Relaxed structures from a DFT study of these cases:
- bis(ethylcyclopentadienyl)ruthenium adsorbed on a full inhibitor layer of ethanol (bound by EtOH → C2H5O* + ½ H2; 5.9 per nm²) on bare Mo(110)
- the reaction Ru(EtCp)2 → C14H17Ru* + H* (by C-H scission; Ru(EtCp)2 = bis(ethylcyclopentadienyl)ruthenium) at a full inhibitor layer of ethanol (bound by EtOH → C2H5O* + ½ H2; 5.9 per nm²) on bare Mo(110)
- the reaction [C2H5O]* + Ru(EtCp)2 → EtCp* + [C2H5O]Ru(EtCp) (Ru(EtCp)2 = bis(ethylcyclopentadienyl)ruthenium) at a full inhibitor layer of ethanol (bound by EtOH → C2H5O* + ½ H2; 5.9 per nm²) on bare Mo(110)
- bis(ethylcyclopentadienyl)ruthenium adsorbed on a full inhibitor layer of ethanol (bound by EtOH → C2H5O* + ½ H2; 5.9 per nm²), less one molecule per cell, on bare Mo(110)
- the reaction Ru(EtCp)2 → C14H17Ru* + H* (by C-H scission; Ru(EtCp)2 = bis(ethylcyclopentadienyl)ruthenium) at a full inhibitor layer of ethanol (bound by EtOH → C2H5O* + ½ H2; 5.9 per nm²), less one molecule per cell, on bare Mo(110)
- the reaction Ru(EtCp)2 → Ru(EtCp)* + EtCp* (Ru(EtCp)2 = bis(ethylcyclopentadienyl)ruthenium) at a full inhibitor layer of ethanol (bound by EtOH → C2H5O* + ½ H2; 5.9 per nm²), less one molecule per cell, on bare Mo(110)
- the reaction [C2H5O]* + Ru(EtCp)2 → EtCp* + [C2H5O]Ru(EtCp) (Ru(EtCp)2 = bis(ethylcyclopentadienyl)ruthenium) at a full inhibitor layer of ethanol (bound by EtOH → C2H5O* + ½ H2; 5.9 per nm²), less one molecule per cell, on bare Mo(110)

They can include metastable forms and reference structures, such as a clean host or a free molecule. Learned potentials proposed many of the starting structures, and made any amorphous part.

A slab (C32H63Mo88O9Ru), relaxed in r2SCAN+rVV10 with the first 44 atoms held:
193
Lattice="12.9631 0 0 -6.1003 11.8623 0 0 0 32.5" pbc="T T F"
Mo 6.482 0 6
Mo 9.15 0.539 6
Mo 11.819 1.078 6
Mo 1.525 1.618 6
Mo 4.194 2.157 6
Mo 6.863 2.696 6
Mo 9.532 3.235 6
Mo -0.762 3.774 6
Mo 1.906 4.314 6
Mo 4.575 4.853 6
Mo 7.244 5.392 6
Mo -3.05 5.931 6
Mo -0.381 6.47 6
Mo 2.288 7.01 6
Mo 4.957 7.549 6
Mo 7.625 8.088 6
Mo -2.669 8.627 6
Mo 0 9.166 6
Mo 2.669 9.706 6
Mo 5.338 10.245 6
Mo -4.957 10.784 6
Mo -2.288 11.323 6
Mo 0 0 8.223
Mo 2.669 0.539 8.223
Mo 5.338 1.078 8.223
Mo 8.007 1.618 8.223
Mo 10.676 2.157 8.223
Mo 0.381 2.696 8.223
Mo 3.05 3.235 8.223
Mo 5.719 3.774 8.223
Mo 8.388 4.314 8.223
Mo -1.906 4.853 8.223
Mo 0.763 5.392 8.223
Mo 3.431 5.931 8.223
Mo 6.1 6.47 8.223
Mo 8.769 7.01 8.223
Mo -1.525 7.549 8.223
Mo 1.144 8.088 8.223
Mo 3.813 8.627 8.223
Mo 6.482 9.166 8.223
Mo -3.813 9.706 8.223
Mo -1.144 10.245 8.223
Mo 1.525 10.784 8.223
Mo 4.194 11.323 8.223
Mo 6.873 2.7 10.448
Mo 9.536 3.228 10.45
Mo 4.582 4.876 10.443
Mo 7.263 5.407 10.43
Mo -2.68 8.636 10.409
Mo 2.678 9.716 10.429
Mo -4.966 10.765 10.432
Mo 9.171 0.542 10.493
Mo 11.836 1.075 10.47
Mo 1.537 1.606 10.45
Mo 4.191 2.164 10.451
Mo -0.743 3.787 10.461
Mo 1.902 4.308 10.451
Mo 9.909 5.934 10.465
Mo -0.37 6.491 10.453
Mo 2.279 7.004 10.496
Mo 4.948 7.562 10.47
Mo 7.613 8.079 10.49
Mo 0.01 9.17 10.476
Mo 5.324 10.248 10.472
Mo -2.273 11.334 10.481
Mo 0.388 11.858 10.46
Mo 5.762 3.765 12.514
Mo -1.893 4.839 12.488
Mo -0.017 0.127 12.605
Mo 2.537 0.479 12.59
Mo 7.953 1.651 12.572
Mo 0.362 2.805 12.632
Mo 3.16 3.235 12.591
Mo 3.433 5.826 12.595
Mo 8.886 7.023 12.598
Mo -1.509 7.536 12.619
Mo 1.197 8.131 12.568
Mo 6.544 9.183 12.601
Mo -3.776 9.759 12.625
Mo -1.23 10.183 12.589
Mo 4.089 11.201 12.647
Mo 10.713 2.242 12.722
Mo 8.347 4.342 12.71
Mo 6.138 6.391 12.719
Mo 3.879 8.624 12.667
Mo 1.532 10.843 12.659
Mo 5.409 1.109 12.754
Mo 0.844 5.372 12.833
O 11.294 0.539 14.055
O 3.548 1.601 14.068
O 9.013 2.669 14.117
O 4.507 6.904 14.098
O 0.044 7.101 14.082
O -0.167 11.287 14.098
O 7.806 6.017 14.153
O 7.937 9.087 14.253
O 0.605 3.987 14.456
H -1.26 3.436 15.144
H -5.074 10.884 15.244
H 2.018 1.62 15.418
C 3.114 1.591 15.434
H -2.899 6.594 15.429
H -0.257 0.535 15.546
C 11.614 0.516 15.457
H 6.779 1.998 15.485
C 8.887 2.365 15.506
C -0.389 4.032 15.466
C 4.477 6.473 15.468
C -0.056 7.487 15.459
H -0.28 8.557 15.474
C -4.955 9.814 15.471
H -2.83 9.87 15.476
C -0.262 11.214 15.527
H 9.145 1.31 15.631
H -0.754 5.06 15.58
H 5.205 5.661 15.573
C 7.965 6.242 15.557
H 5.221 10.268 15.557
H 3.292 3.703 15.731
H 3.492 6.043 15.662
H 7.702 7.284 15.748
H 2.044 7.707 15.722
H 1.495 9.979 15.689
H 7.2 3.661 15.848
H 9.651 4.925 15.803
H -1.019 10.467 15.781
H 5.481 0.318 15.896
H 3.418 0.641 15.887
H 11.244 1.437 15.912
H -0.913 6.968 15.9
C 7.494 2.625 16.022
C 9.378 5.962 16.001
H 1.772 11.688 16.009
H 9.625 2.961 16.057
H 7.25 5.608 16.091
H 7.177 9.508 16.118
H 3.843 11.191 16.133
C 4.934 11.157 16.12
C 3.661 2.78 16.187
H 4.753 2.797 16.159
H 1.423 6.11 16.166
C 1.215 7.181 16.2
H 5.743 8.053 16.175
C -3.633 9.595 16.166
C 1.067 10.871 16.154
H 4.018 8.398 16.318
C 4.772 7.614 16.407
H -3.491 8.554 16.456
H 0.485 2.488 16.696
C 0.135 3.517 16.792
H 7.44 2.409 17.093
H 9.496 6.174 17.068
H -3.569 10.214 17.066
H 5.298 11.066 17.148
H 3.334 2.747 17.23
H 0.964 4.127 17.154
H 1.141 7.498 17.243
H 0.947 10.692 17.227
H 4.79 7.26 17.442
H -0.661 3.537 17.543
H -1.471 8.606 17.693
H -1.317 5.942 18.079
H 7.853 8.261 18.161
H -1.492 10.966 18.168
C -1.315 8.112 18.64
H 8.05 5.652 18.831
C -1.24 6.699 18.844
C 8.041 7.87 19.15
H -2.887 10.861 19.24
C -1.825 11.108 19.199
H 4.396 0.303 19.441
C 8.145 6.491 19.504
C -1.145 8.763 19.905
Ru -2.932 7.493 19.97
H 0.025 10.512 20.115
C -1.028 6.466 20.236
C -1.036 10.234 20.163
C 8.218 8.64 20.34
H -4.783 9.717 20.414
H -0.923 5.501 20.709
C 8.386 6.414 20.909
C -0.971 7.736 20.887
H -1.353 10.433 21.191
C 8.434 7.745 21.438
H 8.514 5.504 21.475
H -0.806 7.906 21.941
C 8.588 8.144 22.872
H -3.86 9.108 22.912
H -2.656 6.903 23.3
H 7.591 8.315 23.297
C -3.636 7.121 23.725
H 8.774 6.183 23.787
H -3.499 7.489 24.743

A slab (C32H63Mo88O9Ru), relaxed in r2SCAN+rVV10 with the first 44 atoms held:
193
Lattice="12.9631 0 0 -6.1003 11.8623 0 0 0 32.5" pbc="T T F"
Mo 6.482 0 6
Mo 9.15 0.539 6
Mo 11.819 1.078 6
Mo 1.525 1.618 6
Mo 4.194 2.157 6
Mo 6.863 2.696 6
Mo 9.532 3.235 6
Mo -0.762 3.774 6
Mo 1.906 4.314 6
Mo 4.575 4.853 6
Mo 7.244 5.392 6
Mo -3.05 5.931 6
Mo -0.381 6.47 6
Mo 2.288 7.01 6
Mo 4.957 7.549 6
Mo 7.625 8.088 6
Mo -2.669 8.627 6
Mo 0 9.166 6
Mo 2.669 9.706 6
Mo 5.338 10.245 6
Mo -4.957 10.784 6
Mo -2.288 11.323 6
Mo 0 0 8.223
Mo 2.669 0.539 8.223
Mo 5.338 1.078 8.223
Mo 8.007 1.618 8.223
Mo 10.676 2.157 8.223
Mo 0.381 2.696 8.223
Mo 3.05 3.235 8.223
Mo 5.719 3.774 8.223
Mo 8.388 4.314 8.223
Mo -1.906 4.853 8.223
Mo 0.763 5.392 8.223
Mo 3.431 5.931 8.223
Mo 6.1 6.47 8.223
Mo 8.769 7.01 8.223
Mo -1.525 7.549 8.223
Mo 1.144 8.088 8.223
Mo 3.813 8.627 8.223
Mo 6.482 9.166 8.223
Mo -3.813 9.706 8.223
Mo -1.144 10.245 8.223
Mo 1.525 10.784 8.223
Mo 4.194 11.323 8.223
Mo 1.536 1.608 10.449
Mo 6.874 2.7 10.448
Mo 4.585 4.877 10.446
Mo 7.263 5.407 10.421
Mo -2.677 8.638 10.408
Mo 2.677 9.719 10.43
Mo -4.968 10.763 10.435
Mo 9.168 0.544 10.494
Mo 11.835 1.075 10.473
Mo 4.191 2.163 10.451
Mo 9.536 3.226 10.451
Mo -0.741 3.788 10.462
Mo 1.906 4.308 10.45
Mo -3.051 5.934 10.459
Mo -0.366 6.491 10.453
Mo 2.283 7.005 10.496
Mo 4.95 7.565 10.473
Mo 7.615 8.084 10.486
Mo 0.01 9.17 10.478
Mo 5.323 10.249 10.476
Mo -2.278 11.33 10.486
Mo 0.385 11.857 10.46
Mo 5.769 3.774 12.512
Mo -1.887 4.841 12.483
Mo -0.021 0.138 12.607
Mo 2.533 0.481 12.587
Mo 7.948 1.645 12.577
Mo 0.362 2.807 12.631
Mo 3.164 3.238 12.589
Mo 3.441 5.826 12.601
Mo 8.89 7.017 12.558
Mo -1.501 7.54 12.625
Mo 1.203 8.132 12.567
Mo 6.553 9.19 12.61
Mo -3.782 9.752 12.649
Mo -1.239 10.18 12.594
Mo 10.701 2.25 12.726
Mo 8.352 4.34 12.707
Mo 6.157 6.394 12.715
Mo 3.879 8.631 12.67
Mo 1.528 10.846 12.661
Mo 4.082 11.208 12.651
Mo 5.405 1.112 12.753
Mo 0.855 5.372 12.831
O 11.283 0.554 14.054
O 3.534 1.611 14.069
O 8.969 2.707 14.122
O 4.53 6.92 14.09
O 0.069 7.091 14.083
O -0.185 11.29 14.093
O 7.855 6.03 14.154
O 7.873 9.208 14.305
O 0.624 3.982 14.453
H -5.041 11.11 15.074
H -1.253 3.491 15.153
H -2.94 7.124 15.332
C 3.067 1.609 15.425
H 1.975 1.679 15.383
C -5.098 10.066 15.433
C 11.512 0.589 15.471
H 6.745 1.932 15.482
C 8.779 2.604 15.534
C -0.361 4.057 15.469
C 8.07 6.283 15.547
C 4.582 6.528 15.472
C 0.013 7.471 15.464
H -0.214 8.54 15.488
C -0.329 11.185 15.516
H 12.593 0.54 15.636
H 6.9 3.674 15.552
H -0.687 5.095 15.585
H 10.024 5.379 15.598
H 5.36 5.761 15.566
H 3.33 3.711 15.737
H 3.631 6.052 15.723
H 2.118 7.708 15.666
H 1.502 10.07 15.69
H -1.054 10.391 15.724
H 4.934 10.38 15.651
H 11.179 1.559 15.849
H 7.611 7.248 15.776
H -3.005 9.842 15.776
H 5.345 0.259 15.888
H 3.325 0.645 15.877
H 9.151 1.628 15.854
C 7.328 2.741 15.928
C 9.539 6.315 15.888
H -0.825 6.946 15.932
H 9.392 3.377 16.015
H 6.92 9.942 15.972
H 7.553 5.505 16.12
H 1.525 6.104 16.122
H 5.774 8.214 16.052
H 3.621 11.441 16.119
H 1.642 11.78 16.1
H 4.73 2.737 16.217
C 3.64 2.77 16.201
C 1.308 7.173 16.166
C 0.995 10.906 16.18
C 4.702 11.316 16.161
H 4.041 8.433 16.319
C 4.857 7.71 16.365
C -3.934 9.793 16.353
H 0.454 2.488 16.716
C 0.151 3.533 16.796
H -3.998 8.813 16.826
H 7.229 2.706 17.017
H -3.279 6.481 16.96
H 1.01 4.111 17.143
H -3.898 10.545 17.147
H 3.272 2.748 17.231
H 1.258 7.489 17.211
H 0.852 10.665 17.237
H 5.012 11.244 17.208
H 4.975 7.383 17.402
H -1.679 8.57 17.357
H -0.639 3.601 17.552
H -1.908 11.06 18.087
H 8.367 4.621 18.223
H 7.896 6.993 18.256
C -1.417 8.429 18.394
H -1.006 6.228 18.528
H 10.059 4.782 18.688
C 9.092 4.387 19.005
C -1.075 7.189 19.018
H 9.167 3.3 19.071
H 7.736 9.52 19.15
C -1.549 10.933 19.112
H -0.563 11.414 19.147
C 8.119 7.317 19.262
C -1.368 9.469 19.375
C 8.025 8.662 19.738
H 3.57 0.853 19.86
Ru -2.879 7.979 19.953
H -3.493 11.232 20.005
C -2.486 11.647 20.079
C 8.678 4.986 20.343
C 8.538 6.477 20.345
C -0.819 7.454 20.398
C -1.004 8.856 20.618
H 7.719 4.549 20.651
H 9.401 4.705 21.115
H -0.539 6.726 21.144
C 8.384 8.664 21.12
H -2.156 11.528 21.112
C 8.7 7.321 21.491
H -0.886 9.365 21.563
H -4.541 9.528 21.767
H 9.016 6.989 22.47

A slab (C18H45Mo88O9), relaxed in r2SCAN+rVV10 with the first 44 atoms held:
160
Lattice="12.9631 0 0 -6.1003 11.8623 0 0 0 25" pbc="T T F"
Mo 6.482 0 6
Mo 9.15 0.539 6
Mo 11.819 1.078 6
Mo 1.525 1.618 6
Mo 4.194 2.157 6
Mo 6.863 2.696 6
Mo 9.532 3.235 6
Mo -0.762 3.774 6
Mo 1.906 4.314 6
Mo 4.575 4.853 6
Mo 7.244 5.392 6
Mo -3.05 5.931 6
Mo -0.381 6.47 6
Mo 2.288 7.01 6
Mo 4.957 7.549 6
Mo 7.625 8.088 6
Mo -2.669 8.627 6
Mo 0 9.166 6
Mo 2.669 9.706 6
Mo 5.338 10.245 6
Mo -4.957 10.784 6
Mo -2.288 11.323 6
Mo 0 0 8.223
Mo 2.669 0.539 8.223
Mo 5.338 1.078 8.223
Mo 8.007 1.618 8.223
Mo 10.676 2.157 8.223
Mo 0.381 2.696 8.223
Mo 3.05 3.235 8.223
Mo 5.719 3.774 8.223
Mo 8.388 4.314 8.223
Mo -1.906 4.853 8.223
Mo 0.763 5.392 8.223
Mo 3.431 5.931 8.223
Mo 6.1 6.47 8.223
Mo 8.769 7.01 8.223
Mo -1.525 7.549 8.223
Mo 1.144 8.088 8.223
Mo 3.813 8.627 8.223
Mo 6.482 9.166 8.223
Mo -3.813 9.706 8.223
Mo -1.144 10.245 8.223
Mo 1.525 10.784 8.223
Mo 4.194 11.323 8.223
Mo 1.537 1.607 10.45
Mo 4.192 2.165 10.449
Mo 6.873 2.698 10.445
Mo 9.54 3.227 10.446
Mo 4.579 4.876 10.44
Mo 7.268 5.406 10.444
Mo -2.685 8.628 10.417
Mo 2.679 9.713 10.428
Mo -4.963 10.768 10.427
Mo 9.175 0.542 10.492
Mo 11.838 1.074 10.467
Mo -0.745 3.787 10.463
Mo 1.897 4.308 10.452
Mo 9.909 5.933 10.465
Mo -0.377 6.492 10.46
Mo 2.273 7.004 10.494
Mo 4.946 7.558 10.467
Mo 7.61 8.07 10.494
Mo 0.008 9.168 10.475
Mo 5.326 10.246 10.468
Mo -2.266 11.342 10.472
Mo 0.393 11.859 10.458
Mo 5.752 3.758 12.515
Mo -1.917 4.85 12.493
Mo 0.001 0.111 12.601
Mo 2.546 0.487 12.588
Mo 7.959 1.658 12.567
Mo 0.354 2.803 12.634
Mo 3.158 3.234 12.588
Mo 3.42 5.828 12.589
Mo -1.52 7.539 12.635
Mo 1.198 8.137 12.57
Mo 6.542 9.165 12.585
Mo -3.756 9.765 12.589
Mo -1.219 10.186 12.582
Mo 4.1 11.193 12.639
Mo 5.41 1.113 12.749
Mo 10.727 2.238 12.717
Mo 8.335 4.353 12.707
Mo 6.104 6.375 12.729
Mo 8.861 7.06 12.683
Mo 3.887 8.615 12.666
Mo 1.542 10.837 12.655
Mo 0.828 5.372 12.829
O 11.312 0.515 14.053
O 3.558 1.601 14.068
O 9.044 2.632 14.124
O 4.474 6.9 14.107
O 0.053 7.109 14.09
O -0.159 11.294 14.086
O 7.765 5.967 14.152
O 8.057 8.884 14.162
O 0.605 3.974 14.451
H -1.247 3.395 15.151
H -4.945 10.59 15.291
H -0.145 0.448 15.449
C 11.72 0.437 15.43
H 2.046 1.627 15.437
C 3.141 1.583 15.438
C -4.829 9.509 15.449
H 9.206 1.126 15.485
H 6.845 1.955 15.456
C 8.967 2.193 15.481
C -0.382 4.001 15.469
C 4.346 6.471 15.47
C -0.148 7.473 15.461
H -0.375 8.542 15.48
H -2.701 9.437 15.454
H 5.346 10.186 15.483
C -0.253 11.218 15.516
H -0.76 5.022 15.591
H 5.039 5.637 15.622
H 3.336 6.072 15.596
C 7.855 6.058 15.573
H -2.986 6.312 15.618
H 9.462 4.641 15.733
H 1.417 9.87 15.663
H 3.348 3.689 15.751
H -1.036 6.948 15.828
H -1.055 10.52 15.769
H 5.554 0.341 15.891
H 3.439 0.624 15.876
H 11.384 1.341 15.943
H 7.624 7.086 15.858
H 1.922 7.706 15.923
H 7.08 5.411 15.998
H 1.817 11.554 15.962
C 7.605 2.428 16.084
H 9.741 2.715 16.058
H 4.807 2.764 16.142
H 7.369 3.49 16.132
C 9.225 5.654 16.057
H 7.287 9.164 16.054
C 1.058 10.791 16.127
C 5.081 11.056 16.086
C 3.716 2.759 16.192
H 3.932 8.437 16.237
C -3.52 9.234 16.15
H 3.992 11.082 16.158
H 1.285 6.09 16.26
C 1.059 7.157 16.301
H 5.632 7.969 16.323
C 4.61 7.603 16.429
H -3.436 8.199 16.481
H 0.485 2.448 16.696
C 0.161 3.486 16.787
H -3.421 9.886 17.023
H 7.559 2.009 17.093
H 1.015 4.078 17.12
H 9.281 5.705 17.148
H 5.5 10.94 17.09
H 3.409 2.72 17.241
H 0.944 10.631 17.203
H 0.886 7.445 17.341
H 4.467 7.265 17.459
H -0.615 3.537 17.557

A slab (C18H45Mo88O9), relaxed in r2SCAN+rVV10 with the first 44 atoms held:
160
Lattice="12.9631 0 0 -6.1003 11.8623 0 0 0 25" pbc="T T F"
Mo 6.482 0 6
Mo 9.15 0.539 6
Mo 11.819 1.078 6
Mo 1.525 1.618 6
Mo 4.194 2.157 6
Mo 6.863 2.696 6
Mo 9.532 3.235 6
Mo -0.762 3.774 6
Mo 1.906 4.314 6
Mo 4.575 4.853 6
Mo 7.244 5.392 6
Mo -3.05 5.931 6
Mo -0.381 6.47 6
Mo 2.288 7.01 6
Mo 4.957 7.549 6
Mo 7.625 8.088 6
Mo -2.669 8.627 6
Mo 0 9.166 6
Mo 2.669 9.706 6
Mo 5.338 10.245 6
Mo -4.957 10.784 6
Mo -2.288 11.323 6
Mo 0 0 8.223
Mo 2.669 0.539 8.223
Mo 5.338 1.078 8.223
Mo 8.007 1.618 8.223
Mo 10.676 2.157 8.223
Mo 0.381 2.696 8.223
Mo 3.05 3.235 8.223
Mo 5.719 3.774 8.223
Mo 8.388 4.314 8.223
Mo -1.906 4.853 8.223
Mo 0.763 5.392 8.223
Mo 3.431 5.931 8.223
Mo 6.1 6.47 8.223
Mo 8.769 7.01 8.223
Mo -1.525 7.549 8.223
Mo 1.144 8.088 8.223
Mo 3.813 8.627 8.223
Mo 6.482 9.166 8.223
Mo -3.813 9.706 8.223
Mo -1.144 10.245 8.223
Mo 1.525 10.784 8.223
Mo 4.194 11.323 8.223
Mo 6.856 2.698 10.428
Mo 9.525 3.202 10.44
Mo -0.762 3.782 10.449
Mo 4.576 4.863 10.447
Mo 9.905 5.929 10.436
Mo 2.294 7.004 10.448
Mo 2.672 9.699 10.441
Mo -2.274 11.343 10.449
Mo 6.488 0.011 10.479
Mo 9.152 0.54 10.473
Mo 11.833 1.071 10.459
Mo 1.536 1.624 10.453
Mo 4.178 2.169 10.45
Mo 1.885 4.314 10.466
Mo 7.26 5.399 10.46
Mo -0.374 6.495 10.456
Mo 4.959 7.55 10.472
Mo 7.611 8.072 10.512
Mo -2.666 8.631 10.454
Mo 0.014 9.172 10.484
Mo 5.324 10.232 10.475
Mo -4.96 10.77 10.468
Mo -1.967 4.913 12.515
Mo 0.086 0.129 12.609
Mo 5.507 1.044 12.6
Mo 10.686 2.227 12.608
Mo 3.183 3.18 12.637
Mo 5.706 3.672 12.553
Mo 8.3 4.395 12.57
Mo 3.396 5.829 12.589
Mo -1.584 7.498 12.59
Mo 1.149 8.078 12.622
Mo 3.797 8.498 12.642
Mo -3.738 9.787 12.587
Mo 1.668 10.836 12.617
Mo 4.205 11.161 12.593
Mo 2.591 0.52 12.656
Mo 8.089 1.689 12.705
Mo 0.245 2.708 12.656
Mo 0.809 5.363 12.657
Mo 6.015 6.441 12.715
Mo 8.789 7.119 12.707
Mo -1.171 10.187 12.672
Mo 6.492 9.191 12.755
O -0.068 11.378 14.046
O 7.692 5.903 14.079
O -0.46 8.527 14.072
O 5.819 10.992 14.082
O 4.393 6.827 14.191
O 8.15 8.817 14.184
O 3.113 1.787 14.294
O 0.588 4.045 14.313
O 9.409 1.786 14.364
H 9.879 3.641 15.081
H -1.19 4.748 15.088
H -4.524 10.55 15.229
H 11.643 0.734 15.308
H 1.308 1.829 15.287
H 4.759 0.326 15.412
C 9.285 2.771 15.383
H 8.238 3.101 15.427
C -0.316 4.144 15.398
H 3.018 5.847 15.37
C -4.475 9.47 15.424
C 5.683 11.517 15.414
C -0.427 11.597 15.421
C 2.372 2.023 15.488
C 7.603 5.879 15.506
C 4.05 6.218 15.451
H -0.837 7.098 15.495
C -0.539 8.152 15.453
H -0.691 3.143 15.641
H 4.695 5.341 15.58
H 1.546 7.742 15.624
H -3.428 9.234 15.645
H 3.584 11.159 15.593
H 6.949 1.426 15.714
H 2.472 3.085 15.732
H 7.156 4.918 15.788
H 6.907 6.67 15.794
H 9.64 5.284 15.923
H -3.567 7.02 15.871
H -1.334 8.741 15.923
H -0.652 10.63 15.876
H 6.619 11.35 15.952
C 0.796 8.358 16.128
H 1.125 9.396 16.058
H 4.589 9.8 16.097
C 4.506 10.885 16.112
H 1.605 11.738 16.111
C 6.775 0.445 16.159
C 8.942 6.077 16.179
H 0.811 5.719 16.335
H 6.544 9.119 16.26
H 2.783 0.114 16.425
H 3.532 8.045 16.461
C 0.338 4.776 16.611
C 4.169 7.174 16.613
C 7.584 9.109 16.582
C 2.827 1.179 16.662
H 10.773 1.993 16.758
C 9.722 2.286 16.751
H 5.195 7.513 16.755
H 3.844 1.427 16.97
H 1.102 4.123 17.036
H 7.812 8.135 17.008
H 9.125 1.438 17.082
H 4.448 11.223 17.15
H 6.5 0.578 17.209
H 0.747 8.067 17.181
H 8.81 6.084 17.265
H -0.411 4.975 17.382
H 7.698 9.854 17.374
H 2.163 1.368 17.511
H 9.595 3.098 17.474
H 3.845 6.672 17.529

A slab (C32H63Mo88O9Ru), relaxed in r2SCAN+rVV10 with the first 44 atoms held:
193
Lattice="12.9631 0 0 -6.1003 11.8623 0 0 0 32.5" pbc="T T F"
Mo 6.482 0 6
Mo 9.15 0.539 6
Mo 11.819 1.078 6
Mo 1.525 1.618 6
Mo 4.194 2.157 6
Mo 6.863 2.696 6
Mo 9.532 3.235 6
Mo -0.762 3.774 6
Mo 1.906 4.314 6
Mo 4.575 4.853 6
Mo 7.244 5.392 6
Mo -3.05 5.931 6
Mo -0.381 6.47 6
Mo 2.288 7.01 6
Mo 4.957 7.549 6
Mo 7.625 8.088 6
Mo -2.669 8.627 6
Mo 0 9.166 6
Mo 2.669 9.706 6
Mo 5.338 10.245 6
Mo -4.957 10.784 6
Mo -2.288 11.323 6
Mo 0 0 8.223
Mo 2.669 0.539 8.223
Mo 5.338 1.078 8.223
Mo 8.007 1.618 8.223
Mo 10.676 2.157 8.223
Mo 0.381 2.696 8.223
Mo 3.05 3.235 8.223
Mo 5.719 3.774 8.223
Mo 8.388 4.314 8.223
Mo -1.906 4.853 8.223
Mo 0.763 5.392 8.223
Mo 3.431 5.931 8.223
Mo 6.1 6.47 8.223
Mo 8.769 7.01 8.223
Mo -1.525 7.549 8.223
Mo 1.144 8.088 8.223
Mo 3.813 8.627 8.223
Mo 6.482 9.166 8.223
Mo -3.813 9.706 8.223
Mo -1.144 10.245 8.223
Mo 1.525 10.784 8.223
Mo 4.194 11.323 8.223
Mo 1.546 1.608 10.448
Mo 6.868 2.692 10.422
Mo 9.535 3.216 10.438
Mo 9.896 5.94 10.429
Mo 4.947 7.548 10.438
Mo -2.69 8.622 10.431
Mo 2.685 9.723 10.415
Mo -4.958 10.779 10.449
Mo -2.273 11.32 10.443
Mo 6.489 0.012 10.466
Mo 9.157 0.537 10.486
Mo 11.828 1.064 10.462
Mo 4.182 2.177 10.499
Mo -0.762 3.774 10.453
Mo 1.89 4.299 10.47
Mo 4.569 4.856 10.479
Mo 7.249 5.382 10.456
Mo -0.389 6.465 10.474
Mo 2.288 6.997 10.473
Mo 7.608 8.083 10.501
Mo 0.016 9.159 10.464
Mo 5.326 10.251 10.466
Mo 8.307 4.417 12.542
Mo -0.002 0.109 12.64
Mo 2.571 0.518 12.618
Mo 5.486 1.001 12.591
Mo 10.59 2.199 12.615
Mo 0.25 2.732 12.58
Mo -1.955 4.821 12.573
Mo 3.366 5.853 12.567
Mo -1.552 7.488 12.628
Mo 1.171 8.143 12.587
Mo 3.863 8.584 12.61
Mo 6.552 9.139 12.594
Mo -3.732 9.785 12.599
Mo -1.207 10.204 12.56
Mo 8.088 1.667 12.652
Mo 5.615 3.69 12.723
Mo 0.778 5.426 12.678
Mo 6.072 6.45 12.663
Mo 8.843 7.091 12.72
Mo 1.605 10.738 12.651
Mo 4.188 11.172 12.665
Mo 3.113 3.166 12.77
H 6.502 2.186 13.688
O -0.132 11.267 14.036
O -0.376 4.269 14.054
O 7.704 5.909 14.095
O 4.402 6.981 14.055
O 0.007 7.205 14.14
O 8.096 8.834 14.143
O 5.636 11.345 14.283
O 2.88 1.636 14.387
O 9.339 1.925 14.391
C 4.747 3.865 14.781
H 5.359 4.787 14.773
H 9.706 3.866 14.962
H 3.732 4.265 14.959
H 1.48 0.333 15.114
H 0.988 2.01 15.138
C 1.847 1.347 15.32
H 11.441 1.25 15.285
C 9.134 2.99 15.308
H 8.073 3.28 15.275
H -1.07 8.495 15.297
C -0.317 7.711 15.444
H -3.164 10.538 15.392
C -0.403 11.395 15.441
H 4.868 0.239 15.54
C 11.698 0.21 15.509
C -0.478 4.225 15.479
C 7.592 5.997 15.521
C 4.135 6.946 15.465
H 1.405 8.979 15.523
C 8.009 9.346 15.486
H 7.306 10.182 15.457
H 3.109 6.589 15.589
H 3.683 9.038 15.569
H 7.386 0.834 15.653
H 6.879 6.798 15.737
H -3.531 7.088 15.703
H -0.791 3.213 15.753
H 1.618 3.918 15.808
H -1.276 4.914 15.778
H -0.745 10.426 15.816
H 12.702 0.206 15.946
H 6.157 2.61 15.854
H 7.151 5.067 15.882
H 1.118 5.599 15.892
H 4.793 6.214 15.934
H 5.361 8.634 15.916
C 5.154 3.016 15.992
H -0.792 6.907 16.016
C -3.627 9.795 16.048
H 4.483 2.165 16.055
C 0.824 4.583 16.146
C 4.33 8.307 16.06
H 7.575 8.57 16.122
H 3.636 11.409 16.062
C 6.921 0.003 16.184
H 9.567 5.406 16.185
C 8.911 6.273 16.205
C 0.873 8.282 16.178
H -2.93 8.964 16.16
H 1.56 11.068 16.271
H 1.573 7.512 16.5
C 4.631 11.481 16.504
C 9.512 2.644 16.733
C 2.275 1.414 16.771
H 10.568 2.396 16.826
H 4.957 10.495 16.824
H 3.091 0.717 16.979
H -3.789 10.242 17.034
H 8.93 1.799 17.099
H 2.598 2.406 17.081
H 4.11 8.293 17.131
H 0.535 8.823 17.066
H 6.645 0.34 17.187
H 0.723 4.497 17.232
H 8.732 6.548 17.248
C 5.148 3.82 17.267
H 10.675 0.253 17.39
H 1.422 1.128 17.394
H 9.319 3.503 17.381
H 3.041 4.559 17.451
C 4.054 4.562 17.821
H 7.289 3.746 17.899
C 6.299 4.149 18.057
H 7.746 1.531 18.942
C 4.532 5.357 18.909
H 5.033 0.353 19.092
C 5.93 5.1 19.057
H 2.574 1.393 19.439
Ru 4.825 3.263 19.397
H 3.94 6.029 19.514
H 1.32 11.749 19.493
C 7.832 0.853 19.792
C 4.766 1.116 19.809
H 6.584 5.54 19.795
H 8.891 0.706 20.011
C 3.459 1.664 19.991
C 5.657 1.745 20.74
C 7.097 1.425 20.994
C 3.53 2.636 21.034
H 7.597 2.335 21.34
H 2.709 3.232 21.403
C 4.881 2.686 21.491
H 7.153 0.714 21.828
H 5.265 3.327 22.271
